Relaxed structures from a DFT study of CNH adsorbed on Si-terminated IrSi(011) (axes b < a < c)

They can include metastable forms and reference structures, such as a clean host or a free molecule. Learned potentials proposed many of the starting structures, and made any amorphous part.

A slab (CHIr48NSi48), relaxed in rev-vdW-DF2 with the first 48 atoms held:
99
Lattice="13.176 0 0 -5.5698 11.9409 0 0 0 25" pbc="T T F"
Si 6.923 2.416 6
Si -0.296 2.818 6
Si 2.237 5.401 6
Si 8.194 5.803 6
Si -2.449 8.386 6
Si 3.507 8.788 6
Si 6.04 11.371 6
Si -1.179 11.774 6
Ir 0.398 0.6 6.788
Ir 4.62 2.107 6.788
Ir 8.888 3.585 6.788
Ir -0.066 5.092 6.788
Ir 4.201 6.571 6.788
Ir 8.423 8.078 6.788
Ir -0.485 9.556 6.788
Ir 3.737 11.063 6.788
Ir 6.696 0.194 7.05
Ir 10.963 1.672 7.05
Ir 2.009 3.179 7.05
Ir 6.277 4.657 7.05
Ir -2.677 6.164 7.05
Ir 1.59 7.643 7.05
Ir 5.812 9.15 7.05
Ir -3.096 10.628 7.05
Si 2.703 0.961 7.837
Si 8.66 1.364 7.837
Si 11.193 3.947 7.837
Si 3.973 4.349 7.837
Si 6.506 6.932 7.837
Si -0.713 7.334 7.837
Si 1.82 9.917 7.837
Si 7.777 10.319 7.837
Si 12.434 0.724 8.916
Si 5.215 1.126 8.916
Si 7.747 3.709 8.916
Si 0.528 4.111 8.916
Si 3.061 6.694 8.916
Si 9.018 7.096 8.916
Si -1.625 9.68 8.916
Si 4.331 10.082 8.916
Ir 10.131 0.415 9.704
Ir 1.222 1.894 9.704
Ir 5.444 3.401 9.704
Ir 9.712 4.879 9.704
Ir 0.758 6.386 9.704
Ir 5.025 7.864 9.704
Ir -3.929 9.371 9.704
Ir 0.339 10.849 9.704
Ir 7.531 1.505 9.924
Ir -1.376 2.981 9.92
Ir 2.84 4.491 9.916
Ir 7.113 5.959 9.921
Ir -1.841 7.486 9.92
Ir 2.422 8.961 9.923
Ir 6.65 10.469 9.925
Ir -2.251 11.936 9.918
Si -1.178 5.268 10.748
Si 7.328 8.241 10.725
Si -4.534 11.61 10.739
Si 3.518 2.28 10.753
Si 9.509 2.658 10.768
Si 4.845 5.614 10.755
Si 0.135 8.625 10.758
Si 2.653 11.21 10.802
Si 3.889 8.072 11.798
Si 0.129 2.18 11.887
Si 6.166 2.526 11.892
Si 8.587 5.172 11.902
Si 1.455 5.497 11.88
Si -3.252 8.494 11.898
Si -0.739 11.111 11.894
Si 5.252 11.55 11.855
Ir 5.854 9.327 12.541
Ir 6.935 0.277 12.581
Ir 11.004 1.897 12.639
Ir 2.182 3.284 12.617
Ir -2.537 6.302 12.592
Ir 1.627 7.847 12.597
Ir -3.062 10.816 12.61
Ir 6.3 4.856 12.671
Ir 4.233 1.349 12.798
Ir 8.392 2.912 12.836
Ir -0.486 4.368 12.816
Ir 3.69 5.866 12.768
Ir 7.916 7.361 12.824
Ir -0.983 8.874 12.826
Ir 7.498 11.853 12.78
Ir 3.378 10.332 13.216
Si 1.876 1.067 13.402
Si 4.432 3.632 13.434
Si 10.356 4.099 13.431
Si -0.267 6.641 13.426
Si 8.2 9.621 13.413
Si 9.133 0.722 13.508
Si 1.012 10.015 13.462
Si 5.629 7.039 13.601
C 4.702 9.17 14.17
N 4.869 8.112 14.946
H 4.133 7.851 15.613

A slab (CHIr48NSi48), relaxed in rev-vdW-DF2 with the first 48 atoms held:
99
Lattice="13.176 0 0 -5.5698 11.9409 0 0 0 25" pbc="T T F"
Si 6.923 2.416 6
Si -0.296 2.818 6
Si 2.237 5.401 6
Si 8.194 5.803 6
Si -2.449 8.386 6
Si 3.507 8.788 6
Si 6.04 11.371 6
Si -1.179 11.774 6
Ir 0.398 0.6 6.788
Ir 4.62 2.107 6.788
Ir 8.888 3.585 6.788
Ir -0.066 5.092 6.788
Ir 4.201 6.571 6.788
Ir 8.423 8.078 6.788
Ir -0.485 9.556 6.788
Ir 3.737 11.063 6.788
Ir 6.696 0.194 7.05
Ir 10.963 1.672 7.05
Ir 2.009 3.179 7.05
Ir 6.277 4.657 7.05
Ir -2.677 6.164 7.05
Ir 1.59 7.643 7.05
Ir 5.812 9.15 7.05
Ir -3.096 10.628 7.05
Si 2.703 0.961 7.837
Si 8.66 1.364 7.837
Si 11.193 3.947 7.837
Si 3.973 4.349 7.837
Si 6.506 6.932 7.837
Si -0.713 7.334 7.837
Si 1.82 9.917 7.837
Si 7.777 10.319 7.837
Si 12.434 0.724 8.916
Si 5.215 1.126 8.916
Si 7.747 3.709 8.916
Si 0.528 4.111 8.916
Si 3.061 6.694 8.916
Si 9.018 7.096 8.916
Si -1.625 9.68 8.916
Si 4.331 10.082 8.916
Ir 10.131 0.415 9.704
Ir 1.222 1.894 9.704
Ir 5.444 3.401 9.704
Ir 9.712 4.879 9.704
Ir 0.758 6.386 9.704
Ir 5.025 7.864 9.704
Ir -3.929 9.371 9.704
Ir 0.339 10.849 9.704
Ir 7.53 1.507 9.921
Ir -1.375 2.982 9.915
Ir 2.838 4.492 9.918
Ir 7.11 5.959 9.907
Ir -1.844 7.483 9.918
Ir 2.431 8.963 9.93
Ir -2.256 11.928 9.916
Ir 6.641 10.449 9.976
Si 3.514 2.275 10.746
Si -1.177 5.267 10.748
Si 4.82 5.639 10.732
Si 7.336 8.23 10.722
Si -4.532 11.61 10.749
Si 9.511 2.662 10.752
Si 0.14 8.62 10.757
Si 2.647 11.226 10.75
Si 3.912 8.148 11.85
Si 0.126 2.169 11.883
Si 6.156 2.487 11.877
Si 8.608 5.175 11.881
Si 1.453 5.508 11.882
Si -3.232 8.509 11.884
Si -0.753 11.105 11.886
Si 5.269 11.504 11.873
Ir 6.909 0.26 12.568
Ir 10.998 1.894 12.608
Ir 2.178 3.29 12.601
Ir 6.306 4.834 12.572
Ir -2.529 6.299 12.601
Ir 1.632 7.845 12.615
Ir -3.055 10.832 12.627
Ir 4.222 1.351 12.8
Ir 8.383 2.916 12.81
Ir -0.483 4.361 12.811
Ir 3.698 5.877 12.792
Ir 7.973 7.38 12.818
Ir -0.988 8.865 12.819
Ir 5.866 9.294 12.848
Ir 7.503 11.854 12.79
Ir 3.348 10.363 13.076
Si 1.871 1.081 13.416
Si 4.433 3.633 13.409
Si 10.356 4.09 13.421
Si -0.264 6.635 13.429
Si 5.676 6.982 13.398
Si 8.245 9.638 13.445
Si 9.122 0.736 13.454
Si 0.98 10.014 13.453
C 4.742 9.679 14.46
N 4.785 9.581 15.69
H 4.01 9.896 16.28

A slab (CHIr48NSi48), relaxed in rev-vdW-DF2 with the first 48 atoms held:
99
Lattice="13.176 0 0 -5.5698 11.9409 0 0 0 25" pbc="T T F"
Si 6.923 2.416 6
Si -0.296 2.818 6
Si 2.237 5.401 6
Si 8.194 5.803 6
Si -2.449 8.386 6
Si 3.507 8.788 6
Si 6.04 11.371 6
Si -1.179 11.774 6
Ir 0.398 0.6 6.788
Ir 4.62 2.107 6.788
Ir 8.888 3.585 6.788
Ir -0.066 5.092 6.788
Ir 4.201 6.571 6.788
Ir 8.423 8.078 6.788
Ir -0.485 9.556 6.788
Ir 3.737 11.063 6.788
Ir 6.696 0.194 7.05
Ir 10.963 1.672 7.05
Ir 2.009 3.179 7.05
Ir 6.277 4.657 7.05
Ir -2.677 6.164 7.05
Ir 1.59 7.643 7.05
Ir 5.812 9.15 7.05
Ir -3.096 10.628 7.05
Si 2.703 0.961 7.837
Si 8.66 1.364 7.837
Si 11.193 3.947 7.837
Si 3.973 4.349 7.837
Si 6.506 6.932 7.837
Si -0.713 7.334 7.837
Si 1.82 9.917 7.837
Si 7.777 10.319 7.837
Si 12.434 0.724 8.916
Si 5.215 1.126 8.916
Si 7.747 3.709 8.916
Si 0.528 4.111 8.916
Si 3.061 6.694 8.916
Si 9.018 7.096 8.916
Si -1.625 9.68 8.916
Si 4.331 10.082 8.916
Ir 10.131 0.415 9.704
Ir 1.222 1.894 9.704
Ir 5.444 3.401 9.704
Ir 9.712 4.879 9.704
Ir 0.758 6.386 9.704
Ir 5.025 7.864 9.704
Ir -3.929 9.371 9.704
Ir 0.339 10.849 9.704
Ir 7.522 1.499 9.899
Ir -1.373 2.978 9.913
Ir 2.832 4.492 9.917
Ir 7.113 5.962 9.921
Ir 2.44 8.951 9.916
Ir 6.637 10.455 9.91
Ir -1.825 7.511 9.96
Ir -2.28 11.914 9.966
Si 3.494 2.289 10.738
Si 9.505 2.645 10.732
Si -1.171 5.258 10.736
Si 4.811 5.641 10.74
Si 7.291 8.252 10.732
Si 0.192 8.619 10.705
Si -4.562 11.59 10.744
Si 2.64 11.228 10.754
Si -0.787 11.086 11.822
Si 0.128 2.108 11.888
Si 6.115 2.472 11.874
Si 8.571 5.099 11.884
Si 1.426 5.496 11.893
Si 3.863 8.107 11.901
Si -3.339 8.498 11.852
Si 5.272 11.433 11.897
Ir 6.84 0.266 12.551
Ir 10.991 1.823 12.563
Ir 2.148 3.268 12.618
Ir 6.265 4.812 12.583
Ir -2.567 6.219 12.555
Ir 1.526 7.857 12.631
Ir 5.943 9.225 12.597
Ir -1.157 8.777 12.709
Ir 4.171 1.314 12.76
Ir 8.36 2.847 12.79
Ir -0.499 4.311 12.789
Ir 3.655 5.856 12.789
Ir 7.965 7.303 12.777
Ir 3.294 10.29 12.828
Ir 7.566 11.781 12.819
Ir -2.969 10.738 13.239
Si 9.094 0.627 13.406
Si 4.398 3.597 13.415
Si 10.333 4.018 13.392
Si -0.315 6.593 13.445
Si 5.627 7.006 13.409
Si 1.859 1.082 13.505
Si 8.157 9.544 13.536
Si 0.969 10.023 13.564
C -1.368 10.069 14.205
N -0.288 10.37 14.917
H -0.3 11.194 15.529

A slab (CHIr48NSi48), relaxed in rev-vdW-DF2 with the first 48 atoms held:
99
Lattice="13.176 0 0 -5.5698 11.9409 0 0 0 25" pbc="T T F"
Si 6.923 2.416 6
Si -0.296 2.818 6
Si 2.237 5.401 6
Si 8.194 5.803 6
Si -2.449 8.386 6
Si 3.507 8.788 6
Si 6.04 11.371 6
Si -1.179 11.774 6
Ir 0.398 0.6 6.788
Ir 4.62 2.107 6.788
Ir 8.888 3.585 6.788
Ir -0.066 5.092 6.788
Ir 4.201 6.571 6.788
Ir 8.423 8.078 6.788
Ir -0.485 9.556 6.788
Ir 3.737 11.063 6.788
Ir 6.696 0.194 7.05
Ir 10.963 1.672 7.05
Ir 2.009 3.179 7.05
Ir 6.277 4.657 7.05
Ir -2.677 6.164 7.05
Ir 1.59 7.643 7.05
Ir 5.812 9.15 7.05
Ir -3.096 10.628 7.05
Si 2.703 0.961 7.837
Si 8.66 1.364 7.837
Si 11.193 3.947 7.837
Si 3.973 4.349 7.837
Si 6.506 6.932 7.837
Si -0.713 7.334 7.837
Si 1.82 9.917 7.837
Si 7.777 10.319 7.837
Si 12.434 0.724 8.916
Si 5.215 1.126 8.916
Si 7.747 3.709 8.916
Si 0.528 4.111 8.916
Si 3.061 6.694 8.916
Si 9.018 7.096 8.916
Si -1.625 9.68 8.916
Si 4.331 10.082 8.916
Ir 10.131 0.415 9.704
Ir 1.222 1.894 9.704
Ir 5.444 3.401 9.704
Ir 9.712 4.879 9.704
Ir 0.758 6.386 9.704
Ir 5.025 7.864 9.704
Ir -3.929 9.371 9.704
Ir 0.339 10.849 9.704
Ir 7.526 1.504 9.915
Ir -1.375 2.977 9.914
Ir 2.843 4.493 9.925
Ir 7.107 5.959 9.904
Ir -1.844 7.479 9.913
Ir 2.428 8.95 9.909
Ir 6.644 10.462 9.913
Ir -2.258 11.939 9.918
Si 9.508 2.652 10.743
Si -1.166 5.258 10.734
Si 7.323 8.237 10.735
Si 0.142 8.626 10.744
Si 2.63 11.23 10.745
Si -4.55 11.609 10.748
Si 3.511 2.275 10.755
Si 4.796 5.653 10.78
Si 0.127 2.148 11.878
Si 6.144 2.501 11.876
Si 8.591 5.129 11.869
Si 1.502 5.486 11.87
Si 3.915 8.094 11.888
Si -3.219 8.488 11.88
Si -0.76 11.111 11.882
Si 5.265 11.466 11.879
Ir 6.86 0.296 12.606
Ir 10.988 1.865 12.596
Ir 2.171 3.28 12.604
Ir 6.263 4.869 12.56
Ir -2.52 6.26 12.571
Ir 1.62 7.823 12.598
Ir 5.971 9.236 12.572
Ir -3.065 10.823 12.606
Ir 4.203 1.352 12.823
Ir 8.372 2.894 12.798
Ir -0.471 4.34 12.793
Ir 8.02 7.322 12.803
Ir -0.987 8.864 12.805
Ir 3.329 10.304 12.797
Ir 7.498 11.846 12.81
Ir 3.671 5.88 13.188
Si 9.113 0.651 13.412
Si 1.867 1.067 13.44
Si 4.441 3.616 13.437
Si 10.358 4.054 13.405
Si -0.277 6.62 13.38
Si 5.728 7.047 13.442
Si 8.226 9.611 13.403
Si 0.992 10.025 13.417
C 2.857 6.088 14.896
N 2.465 6.171 16.02
H 1.795 6.675 16.584
